Relaxed crystal structures

WFeBi2 (C2/m), relaxed in r2SCAN+rVV10:
{"group": "C2/m", "cell": {"a": 35.165, "b": 3.207, "c": 3.23, "beta": 95.07}, "sites": [["W", "4i", 0.2284, 0, 0.2169], ["Fe", "4i", 0.3098, 0, 0.3198], ["Bi", "4i", 0.1393, 0, 0.1304], ["Bi", "4i", 0.457, 0, 0.459]]}

WFeBi2 (P-3m1), relaxed in r2SCAN+rVV10:
{"group": "P-3m1", "cell": {"a": 4.349, "c": 5.505}, "sites": [["W", "1a", 0, 0, 0], ["Fe", "1b", 0, 0, 0.5], ["Bi", "2d", "1/3", "2/3", 0.2547]]}

WFeBi2 (P4/nmm), relaxed in r2SCAN+rVV10:
{"group": "P4/nmm", "origin": 2, "cell": {"a": 3.172, "c": 184.79}, "sites": [["W", "2c", 0.25, 0.25, 0.0043], ["W", "2c", 0.75, 0.75, 0.0128], ["W", "2c", 0.25, 0.25, 0.0213], ["W", "2c", 0.75, 0.75, 0.0299], ["W", "2c", 0.25, 0.25, 0.0384], ["W", "2c", 0.75, 0.75, 0.0469], ["W", "2c", 0.25, 0.25, 0.0555], ["W", "2c", 0.75, 0.75, 0.064], ["W", "2c", 0.25, 0.25, 0.0725], ["W", "2c", 0.75, 0.75, 0.0809], ["Fe", "2c", 0.25, 0.25, 0.0886], ["Fe", "2c", 0.75, 0.75, 0.0957], ["Fe", "2c", 0.25, 0.25, 0.1027], ["Fe", "2c", 0.75, 0.75, 0.1096], ["Fe", "2c", 0.25, 0.25, 0.1165], ["Fe", "2c", 0.75, 0.75, 0.1235], ["Fe", "2c", 0.25, 0.25, 0.1306], ["Fe", "2c", 0.75, 0.75, 0.1375], ["Fe", "2c", 0.25, 0.25, 0.1445], ["Fe", "2c", 0.75, 0.75, 0.1508], ["Bi", "2c", 0.25, 0.25, 0.1608], ["Bi", "2c", 0.75, 0.75, 0.1792], ["Bi", "2c", 0.75, 0.75, 0.1964], ["Bi", "2c", 0.75, 0.75, 0.2138], ["Bi", "2c", 0.25, 0.25, 0.2318], ["Bi", "2c", 0.25, 0.25, 0.2484], ["Bi", "2c", 0.75, 0.75, 0.2666], ["Bi", "2c", 0.75, 0.75, 0.2832], ["Bi", "2c", 0.25, 0.25, 0.3012], ["Bi", "2c", 0.25, 0.25, 0.3178], ["Bi", "2c", 0.75, 0.75, 0.3358], ["Bi", "2c", 0.75, 0.75, 0.3524], ["Bi", "2c", 0.25, 0.25, 0.3705], ["Bi", "2c", 0.25, 0.25, 0.3871], ["Bi", "2c", 0.75, 0.75, 0.4051], ["Bi", "2c", 0.75, 0.75, 0.4217], ["Bi", "2c", 0.25, 0.25, 0.4398], ["Bi", "2c", 0.25, 0.25, 0.4563], ["Bi", "2c", 0.75, 0.75, 0.4744], ["Bi", "2c", 0.75, 0.75, 0.491]]}

W6Fe7 (R-3m), relaxed in r2SCAN+rVV10:
{"group": "R-3m", "cell": {"a": 4.761, "c": 26.034}, "sites": [["Fe", "3a", 0, 0, 0], ["Fe", "18h", 0.8344, 0.1656, 0.2571], ["W", "6c", 0, 0, 0.1679], ["W", "6c", 0, 0, 0.3486], ["W", "6c", 0, 0, 0.452]]}

WFeBi2 (P3), relaxed in r2SCAN+rVV10:
{"group": "P3", "cell": {"a": 4.482, "c": 113.759}, "sites": [["W", "1a", 0, 0, 0], ["W", "1b", "1/3", "2/3", 0.0084], ["W", "1c", "2/3", "1/3", -0.006], ["W", "1a", 0, 0, 0.0241], ["W", "1b", "1/3", "2/3", 0.0324], ["W", "1c", "2/3", "1/3", 0.0163], ["W", "1a", 0, 0, 0.0485], ["W", "1b", "1/3", "2/3", 0.0564], ["W", "1c", "2/3", "1/3", 0.0404], ["W", "1a", 0, 0, 0.0724], ["W", "1b", "1/3", "2/3", 0.0804], ["W", "1c", "2/3", "1/3", 0.0644], ["W", "1a", 0, 0, 0.0965], ["W", "1b", "1/3", "2/3", 0.1044], ["W", "1c", "2/3", "1/3", 0.0884], ["W", "1a", 0, 0, 0.1206], ["W", "1b", "1/3", "2/3", 0.1282], ["W", "1c", "2/3", "1/3", 0.1124], ["W", "1a", 0, 0, 0.1455], ["W", "1c", "2/3", "1/3", 0.1362], ["Fe", "1c", "2/3", "1/3", 0.158], ["Fe", "1b", "1/3", "-1/3", 0.15], ["Fe", "3d", 0.1649, -0.1665, 0.1685], ["Fe", "1a", 0, 0, 0.1874], ["Fe", "1b", "1/3", "2/3", 0.1875], ["Fe", "1c", "2/3", "1/3", 0.1815], ["Fe", "3d", 0.6671, 0.0104, 0.2049], ["Fe", "3d", 0.3331, 0.0002, 0.2232], ["Fe", "1a", 0, 0, 0.2416], ["Fe", "1b", "1/3", "2/3", 0.2416], ["Fe", "1c", "2/3", "1/3", 0.2416], ["Fe", "3d", 0.671, 0.005, 0.2603], ["Bi", "1b", "1/3", "2/3", 0.2802], ["Bi", "1c", "-1/3", "1/3", 0.3006], ["Bi", "1a", 0, 1, 0.3153], ["Bi", "1b", "1/3", "2/3", 0.3364], ["Bi", "1c", "-1/3", "1/3", 0.3508], ["Bi", "1a", 0, 1, 0.3721], ["Bi", "1b", "1/3", "2/3", 0.3865], ["Bi", "1c", "-1/3", "1/3", 0.4078], ["Bi", "1a", 0, 1, 0.4221], ["Bi", "1b", "1/3", "2/3", 0.4435], ["Bi", "1c", "-1/3", "1/3", 0.4578], ["Bi", "1a", 0, 1, 0.4791], ["Bi", "1b", "1/3", "2/3", 0.4935], ["Bi", "1c", "-1/3", "1/3", 0.5148], ["Bi", "1a", 0, 1, 0.5291], ["Bi", "1b", "1/3", "2/3", 0.5505], ["Bi", "1c", "-1/3", "1/3", 0.5648], ["Bi", "1a", 0, 1, 0.5861], ["Bi", "1b", "1/3", "2/3", 0.6004], ["Bi", "1c", "-1/3", "1/3", 0.6218], ["Bi", "1a", 0, 1, 0.6361], ["Bi", "1b", "1/3", "2/3", 0.6574], ["Bi", "1c", "-1/3", "1/3", 0.6717], ["Bi", "1a", 0, 1, 0.6931], ["Bi", "1b", "1/3", "2/3", 0.7074], ["Bi", "1c", "-1/3", "1/3", 0.7287], ["Bi", "1a", 0, 1, 0.7431], ["Bi", "1b", "1/3", "2/3", 0.7644], ["Bi", "1c", "-1/3", "1/3", 0.7787], ["Bi", "1a", 0, 1, 0.8001], ["Bi", "1b", "1/3", "2/3", 0.8144], ["Bi", "1c", "-1/3", "1/3", 0.8357], ["Bi", "1a", 0, 1, 0.8501], ["Bi", "1b", "1/3", "2/3", 0.8714], ["Bi", "1c", "-1/3", "1/3", 0.8857], ["Bi", "1a", 0, 1, 0.9072], ["Bi", "1b", "1/3", "2/3", 0.9215], ["Bi", "1c", "-1/3", "1/3", 0.9433], ["Bi", "1a", 0, 1, 0.9577], ["Bi", "1b", "1/3", "2/3", 0.9818]]}

WFeBi2 (Pm), relaxed in r2SCAN+rVV10:
{"group": "Pm", "cell": {"a": 4.475, "b": 4.48, "c": 95.253, "beta": 89.08}, "sites": [["W", "1a", 0, 0, 0], ["W", "1b", 0.4993, 0.5, 0.0003], ["W", "1a", 0.4944, 0, 0.0155], ["W", "1b", -0.0057, 0.5, 0.0155], ["W", "1a", -0.0114, 0, 0.0324], ["W", "1b", 0.4886, 0.5, 0.0324], ["W", "1a", 0.483, 0, 0.0487], ["W", "1b", -0.017, 0.5, 0.0487], ["W", "1a", -0.0226, 0, 0.0653], ["W", "1b", 0.4773, 0.5, 0.0654], ["W", "1a", 0.4717, 0, 0.082], ["W", "1b", -0.0283, 0.5, 0.082], ["W", "1a", -0.034, 0, 0.0985], ["W", "1b", 0.466, 0.5, 0.0985], ["W", "1a", 0.4604, 0, 0.1151], ["W", "1b", -0.0396, 0.5, 0.1151], ["W", "1a", -0.0453, 0, 0.1316], ["W", "1b", 0.4547, 0.5, 0.1316], ["W", "1a", 0.4491, 0, 0.148], ["W", "1b", -0.0508, 0.5, 0.148], ["Fe", "1a", -0.0559, 0, 0.1628], ["Fe", "1b", 0.4441, 0.5, 0.1628], ["Fe", "1a", 0.4393, 0, 0.1767], ["Fe", "1b", 0.9393, 0.5, 0.1767], ["Fe", "1a", -0.0653, 0, 0.1903], ["Fe", "1b", 0.4347, 0.5, 0.1903], ["Fe", "1a", 0.4302, 0, 0.2037], ["Fe", "1b", 0.9301, 0.5, 0.2037], ["Fe", "1a", -0.0744, 0, 0.2172], ["Fe", "1b", 0.4256, 0.5, 0.2172], ["Fe", "1a", 0.421, 0, 0.2308], ["Fe", "1b", 0.921, 0.5, 0.2307], ["Fe", "1a", -0.0837, 0, 0.2444], ["Fe", "1b", 0.4165, 0.5, 0.2444], ["Fe", "1a", 0.4117, 0, 0.2578], ["Fe", "1b", 0.912, 0.5, 0.2578], ["Fe", "1a", -0.0933, 0, 0.2716], ["Fe", "1b", 0.4078, 0.5, 0.2716], ["Fe", "1a", 0.4023, 0, 0.284], ["Fe", "1b", 0.9043, 0.5, 0.2837], ["Bi", "1a", -0.105, 0, 0.3033], ["Bi", "1b", 0.3957, 0.5, 0.3033], ["Bi", "1a", 0.3873, 0, 0.3416], ["Bi", "1b", 0.9091, 0.5, 0.3355], ["Bi", "1a", 0.364, 0, 0.3729], ["Bi", "1b", 0.8454, 0.5, 0.3747], ["Bi", "1a", 0.3057, 0, 0.4113], ["Bi", "1b", 0.8235, 0.5, 0.4067], ["Bi", "1a", 0.2862, 0, 0.4427], ["Bi", "1b", 0.7779, 0.5, 0.4467], ["Bi", "1a", 0.2641, 0, 0.4825], ["Bi", "1b", 0.7682, 0.5, 0.4782], ["Bi", "1a", 0.2539, 0, 0.5139], ["Bi", "1b", 0.7515, 0.5, 0.5182], ["Bi", "1a", 0.2401, 0, 0.5539], ["Bi", "1b", 0.7419, 0.5, 0.5496], ["Bi", "1a", 0.2297, 0, 0.5853], ["Bi", "1b", 0.728, 0.5, 0.5896], ["Bi", "1a", 0.2159, 0, 0.6253], ["Bi", "1b", 0.7176, 0.5, 0.6209], ["Bi", "1a", 0.2052, 0, 0.6566], ["Bi", "1b", 0.7034, 0.5, 0.661], ["Bi", "1a", 0.1906, 0, 0.6967], ["Bi", "1b", 0.6927, 0.5, 0.6923], ["Bi", "1a", 0.1796, 0, 0.728], ["Bi", "1b", 0.6772, 0.5, 0.7323], ["Bi", "1a", 0.1634, 0, 0.768], ["Bi", "1b", 0.6665, 0.5, 0.7637], ["Bi", "1a", 0.1524, 0, 0.7994], ["Bi", "1b", 0.6479, 0.5, 0.8037], ["Bi", "1a", 0.1288, 0, 0.8392], ["Bi", "1b", 0.6364, 0.5, 0.8352], ["Bi", "1a", 0.1128, 0, 0.8707], ["Bi", "1b", 0.5971, 0.5, 0.8752], ["Bi", "1a", 0.0551, 0, 0.9093], ["Bi", "1b", 0.5725, 0.5, 0.9071], ["Bi", "1a", 0.0321, 0, 0.9406], ["Bi", "1b", -0.488, 0.5, 0.9466], ["Bi", "1a", 0.508, 0, 0.9787], ["Bi", "1b", 0.008, 0.5, 0.9787]]}

WFeBi2 (Cm), relaxed in r2SCAN+rVV10:
{"group": "Cm", "cell": {"a": 7.844, "b": 4.431, "c": 113.718, "beta": 91.02}, "sites": [["W", "2a", 0.666, 0, 0.994], ["W", "2a", -0.0012, 0, 0], ["W", "2a", 0.3343, 0, 0.0084], ["W", "2a", 0.6695, 0, 0.0163], ["W", "2a", 0.0048, 0, 0.0241], ["W", "2a", 0.3404, 0, 0.0324], ["W", "2a", 0.6758, 0, 0.0403], ["W", "2a", 0.0114, 0, 0.0485], ["W", "2a", 0.347, 0, 0.0564], ["W", "2a", 0.6825, 0, 0.0644], ["W", "2a", 0.018, 0, 0.0724], ["W", "2a", 0.3536, 0, 0.0804], ["W", "2a", 0.6892, 0, 0.0885], ["W", "2a", 0.0248, 0, 0.0965], ["W", "2a", 0.3604, 0, 0.1045], ["W", "2a", 0.6959, 0, 0.1125], ["W", "2a", 0.0316, 0, 0.1207], ["W", "2a", 0.3673, 0, 0.1283], ["W", "2a", 0.7026, 0, 0.1363], ["W", "2a", 0.0381, 0, 0.1457], ["Fe", "2a", 0.3724, 0, 0.15], ["Fe", "2a", 0.7098, 0, 0.1581], ["Fe", "2a", 0.2116, 0, 0.1686], ["Fe", "4b", 0.9631, 0.249, 0.1685], ["Fe", "2a", 0.0531, 0, 0.1873], ["Fe", "2a", 0.3841, 0, 0.1874], ["Fe", "2a", 0.717, 0, 0.1821], ["Fe", "2a", 0.2245, 0, 0.2055], ["Fe", "2a", 0.5618, 0, 0.2046], ["Fe", "2a", 0.887, 0, 0.2046], ["Fe", "2a", 0.0605, 0, 0.2233], ["Fe", "2a", 0.398, 0, 0.2233], ["Fe", "2a", 0.7304, 0, 0.2231], ["Fe", "2a", 0.233, 0, 0.2414], ["Fe", "2a", 0.5724, 0, 0.2414], ["Fe", "2a", 0.8991, 0, 0.2418], ["Fe", "2a", 0.063, 0, 0.2601], ["Fe", "2a", 0.4122, 0, 0.2584], ["Fe", "2a", 0.7354, 0, 0.2608], ["Bi", "2a", 0.2808, 0, 0.279], ["Bi", "2a", 0.6178, 0, 0.2996], ["Bi", "2a", 0.952, 0, 0.3143], ["Bi", "2a", 0.2884, 0, 0.3355], ["Bi", "2a", 0.623, 0, 0.3499], ["Bi", "2a", 0.9578, 0, 0.3712], ["Bi", "2a", 0.2928, 0, 0.3856], ["Bi", "2a", 0.6268, 0, 0.407], ["Bi", "2a", 0.9619, 0, 0.4213], ["Bi", "2a", 0.2956, 0, 0.4427], ["Bi", "2a", 0.6308, 0, 0.4571], ["Bi", "2a", 0.9644, 0, 0.4784], ["Bi", "2a", 0.2996, 0, 0.4928], ["Bi", "2a", 0.6332, 0, 0.5142], ["Bi", "2a", 0.9684, 0, 0.5285], ["Bi", "2a", 0.3019, 0, 0.5499], ["Bi", "2a", 0.6371, 0, 0.5642], ["Bi", "2a", 0.9706, 0, 0.5856], ["Bi", "2a", 0.3058, 0, 0.5999], ["Bi", "2a", 0.6393, 0, 0.6213], ["Bi", "2a", 0.9745, 0, 0.6356], ["Bi", "2a", 0.3081, 0, 0.657], ["Bi", "2a", 0.6433, 0, 0.6713], ["Bi", "2a", 0.9768, 0, 0.6927], ["Bi", "2a", 0.312, 0, 0.707], ["Bi", "2a", 0.6457, 0, 0.7284], ["Bi", "2a", 0.9808, 0, 0.7427], ["Bi", "2a", 0.3145, 0, 0.7641], ["Bi", "2a", 0.6497, 0, 0.7784], ["Bi", "2a", 0.9834, 0, 0.7998], ["Bi", "2a", 0.3185, 0, 0.8141], ["Bi", "2a", 0.6523, 0, 0.8355], ["Bi", "2a", 0.9875, 0, 0.8499], ["Bi", "2a", 0.3214, 0, 0.8713], ["Bi", "2a", 0.6565, 0, 0.8856], ["Bi", "2a", 0.9908, 0, 0.9071], ["Bi", "2a", 0.3257, 0, 0.9214], ["Bi", "2a", 0.6612, 0, 0.9432], ["Bi", "2a", 0.9962, 0, 0.9576], ["Bi", "2a", 0.3375, 0, 0.9817]]}

WFeBi2 (P-3m1), relaxed in r2SCAN+rVV10:
{"group": "P-3m1", "cell": {"a": 4.377, "c": 119.294}, "sites": [["W", "2d", "2/3", "1/3", 0.0039], ["W", "2c", 0, 0, 0.0117], ["W", "2d", "1/3", "2/3", 0.0194], ["W", "2d", "2/3", "1/3", 0.0274], ["W", "2c", 0, 0, 0.035], ["W", "2d", "1/3", "2/3", 0.0429], ["W", "2d", "2/3", "1/3", 0.0507], ["W", "2c", 0, 0, 0.0585], ["W", "2d", "1/3", "2/3", 0.0662], ["W", "2d", "2/3", "1/3", 0.0739], ["Fe", "2c", 0, 0, 0.0805], ["Fe", "2d", "1/3", "2/3", 0.0878], ["Fe", "2d", "2/3", "1/3", 0.0948], ["Fe", "2c", 0, 0, 0.1006], ["Fe", "2d", "1/3", "2/3", 0.1079], ["Fe", "2d", "2/3", "1/3", 0.115], ["Fe", "2c", 0, 0, 0.1209], ["Fe", "2d", "1/3", "2/3", 0.1275], ["Fe", "2d", "2/3", "1/3", 0.1353], ["Fe", "2c", 0, 0, 0.1401], ["Bi", "2d", "1/3", "2/3", 0.1503], ["Bi", "2d", "2/3", "1/3", 0.1745], ["Bi", "2d", "1/3", "2/3", 0.1887], ["Bi", "2c", 0, 0, 0.2101], ["Bi", "2d", "2/3", "1/3", 0.2242], ["Bi", "2d", "1/3", "2/3", 0.2456], ["Bi", "2c", 0, 0, 0.2596], ["Bi", "2d", "2/3", "1/3", 0.2809], ["Bi", "2d", "1/3", "2/3", 0.295], ["Bi", "2c", 0, 0, 0.3163], ["Bi", "2d", "2/3", "1/3", 0.3303], ["Bi", "2d", "1/3", "2/3", 0.3516], ["Bi", "2c", 0, 0, 0.3657], ["Bi", "2d", "2/3", "1/3", 0.387], ["Bi", "2d", "1/3", "2/3", 0.401], ["Bi", "2c", 0, 0, 0.4223], ["Bi", "2d", "2/3", "1/3", 0.4363], ["Bi", "2d", "1/3", "2/3", 0.4576], ["Bi", "2c", 0, 0, 0.4717], ["Bi", "2d", "2/3", "1/3", 0.493]]}

WFeBi2 (P3m1), relaxed in r2SCAN+rVV10:
{"group": "P3m1", "cell": {"a": 4.377, "c": 119.013}, "sites": [["W", "1b", "1/3", "2/3", 0.926], ["W", "1c", "2/3", "1/3", 0.9337], ["W", "1a", 0, 0, 0.9414], ["W", "1b", "1/3", "2/3", 0.9493], ["W", "1c", "2/3", "1/3", 0.957], ["W", "1a", 0, 0, 0.9649], ["W", "1b", "1/3", "2/3", 0.9726], ["W", "1c", "2/3", "1/3", 0.9806], ["W", "1a", 0, 0, 0.9883], ["W", "1b", "1/3", "2/3", 0.9962], ["W", "1c", "2/3", "1/3", 0.0039], ["W", "1a", 0, 0, 0.0118], ["W", "1b", "1/3", "2/3", 0.0195], ["W", "1c", "2/3", "1/3", 0.0275], ["W", "1a", 0, 0, 0.0352], ["W", "1b", "1/3", "2/3", 0.0431], ["W", "1c", "2/3", "1/3", 0.0509], ["W", "1a", 0, 0, 0.0587], ["W", "1b", "1/3", "2/3", 0.0664], ["W", "1c", "2/3", "1/3", 0.0741], ["Fe", "1a", 0, 0, 0.0807], ["Fe", "1b", "1/3", "2/3", 0.0881], ["Fe", "1c", "2/3", "1/3", 0.0951], ["Fe", "1a", 0, 0, 0.1009], ["Fe", "1b", "1/3", "2/3", 0.1082], ["Fe", "1c", "2/3", "1/3", 0.1153], ["Fe", "1a", 0, 0, 0.1212], ["Fe", "1b", "1/3", "2/3", 0.1279], ["Fe", "1c", "2/3", "1/3", 0.1357], ["Fe", "1a", 0, 0, 0.1404], ["Fe", "1a", 0, 0, 0.8595], ["Fe", "1b", "1/3", "2/3", 0.8644], ["Fe", "1c", "2/3", "1/3", 0.8723], ["Fe", "1a", 0, 0, 0.8788], ["Fe", "1b", "1/3", "2/3", 0.8848], ["Fe", "1c", "2/3", "1/3", 0.8919], ["Fe", "1a", 0, 0, 0.8992], ["Fe", "1b", "1/3", "2/3", 0.905], ["Fe", "1c", "2/3", "1/3", 0.9121], ["Fe", "1a", 0, 0, 0.9194], ["Bi", "1b", "1/3", "2/3", 0.1508], ["Bi", "1c", "2/3", "1/3", 0.1737], ["Bi", "1a", 0, 0, 0.1879], ["Bi", "1b", "1/3", "2/3", 0.2094], ["Bi", "1c", "2/3", "1/3", 0.2235], ["Bi", "1a", 0, 0, 0.2449], ["Bi", "1b", "1/3", "2/3", 0.259], ["Bi", "1c", "2/3", "1/3", 0.2803], ["Bi", "1a", 0, 0, 0.2944], ["Bi", "1b", "1/3", "2/3", 0.3158], ["Bi", "1c", "2/3", "1/3", 0.3298], ["Bi", "1a", 0, 0, 0.3512], ["Bi", "1b", "1/3", "2/3", 0.3653], ["Bi", "1c", "2/3", "1/3", 0.3866], ["Bi", "1a", 0, 0, 0.4007], ["Bi", "1b", "1/3", "2/3", 0.422], ["Bi", "1c", "2/3", "1/3", 0.4361], ["Bi", "1a", 0, 0, 0.4574], ["Bi", "1b", "1/3", "2/3", 0.4715], ["Bi", "1c", "2/3", "1/3", 0.4928], ["Bi", "1a", 0, 0, 0.5069], ["Bi", "1b", "1/3", "2/3", 0.5282], ["Bi", "1c", "2/3", "1/3", 0.5423], ["Bi", "1a", 0, 0, 0.5637], ["Bi", "1b", "1/3", "2/3", 0.5777], ["Bi", "1c", "2/3", "1/3", 0.5991], ["Bi", "1a", 0, 0, 0.6131], ["Bi", "1b", "1/3", "2/3", 0.6345], ["Bi", "1c", "2/3", "1/3", 0.6485], ["Bi", "1a", 0, 0, 0.6699], ["Bi", "1b", "1/3", "2/3", 0.684], ["Bi", "1c", "2/3", "1/3", 0.7053], ["Bi", "1a", 0, 0, 0.7194], ["Bi", "1b", "1/3", "2/3", 0.7407], ["Bi", "1c", "2/3", "1/3", 0.7548], ["Bi", "1a", 0, 0, 0.7762], ["Bi", "1b", "1/3", "2/3", 0.7903], ["Bi", "1c", "2/3", "1/3", 0.8116], ["Bi", "1a", 0, 0, 0.8259], ["Bi", "1c", "2/3", "1/3", 0.8495]]}
